Relaxed structures: BiOCl on ZrS3

In the stack, the two sheets are strained by up to about 3% to share a cell.

The stack (Bi12Cl12O12S30Zr10), relaxed in r2SCAN+rVV10:
76
Lattice="8.7617 0 0 3.2163 10.4256 0 0 0 28.5705" pbc="T T F"
S 1.196 0.145 6.975
S 2.415 1.812 6.972
S 7.097 2.23 6.975
S 8.318 3.896 6.973
S 4.238 4.314 6.977
S 5.458 5.98 6.972
S 10.141 6.4 6.976
S 2.595 8.069 6.97
S 7.278 8.484 6.977
S 8.494 10.154 6.972
Zr 9.14 2.024 8.571
Zr 6.279 4.108 8.574
Zr 3.419 6.194 8.572
Zr 9.319 8.278 8.573
Zr 6.455 10.363 8.569
S 4.756 2.022 9.449
S 10.842 10.368 9.449
S 1.896 4.112 9.454
S 7.797 6.194 9.458
S 4.939 8.279 9.455
S 1.813 0.982 10.465
S 7.712 3.068 10.465
S 4.848 5.156 10.467
S 10.75 7.236 10.464
S 7.888 9.324 10.462
Zr 6.192 0.985 11.338
Zr 3.327 3.064 11.345
Zr 3.511 9.331 11.344
Zr 9.228 5.15 11.354
Zr 6.372 7.242 11.353
S 5.379 2.877 12.897
S 1.289 3.268 12.943
S 8.419 7.031 12.949
S 4.328 7.454 12.939
S 10.221 9.524 12.903
S 8.218 0.768 12.969
S 4.172 1.202 12.976
S 2.505 4.938 12.954
S 7.191 5.371 12.971
S 5.548 9.122 12.95
Cl 2.033 1.041 16.273
Cl 5.493 2.771 16.318
Cl 8.952 4.524 16.277
Cl 3.645 6.248 16.303
Cl 7.095 7.988 16.278
Cl 10.566 9.731 16.319
Bi 4.687 0.171 17.656
Bi 8.152 1.904 17.655
Bi 2.84 3.645 17.656
Bi 6.301 5.384 17.654
Bi 9.755 7.116 17.655
Bi 4.454 8.857 17.655
O 0.314 0.171 18.899
O 6.421 1.038 18.918
O 3.765 1.905 18.899
O 1.115 2.777 18.917
O 7.227 3.646 18.898
O 4.571 4.513 18.918
O 1.917 5.382 18.898
O 8.028 6.251 18.916
O 5.378 7.12 18.898
O 2.724 7.988 18.918
O 8.83 8.857 18.898
O 6.179 9.727 18.917
Bi 2.038 1.039 20.162
Bi 5.496 2.776 20.157
Bi 8.95 4.513 20.161
Bi 3.646 6.252 20.159
Bi 7.104 7.989 20.16
Bi 10.559 9.726 20.157
Cl 4.693 0.169 21.529
Cl 8.15 1.907 21.529
Cl 2.845 3.644 21.529
Cl 6.302 5.382 21.529
Cl 9.758 7.12 21.529
Cl 4.454 8.857 21.529
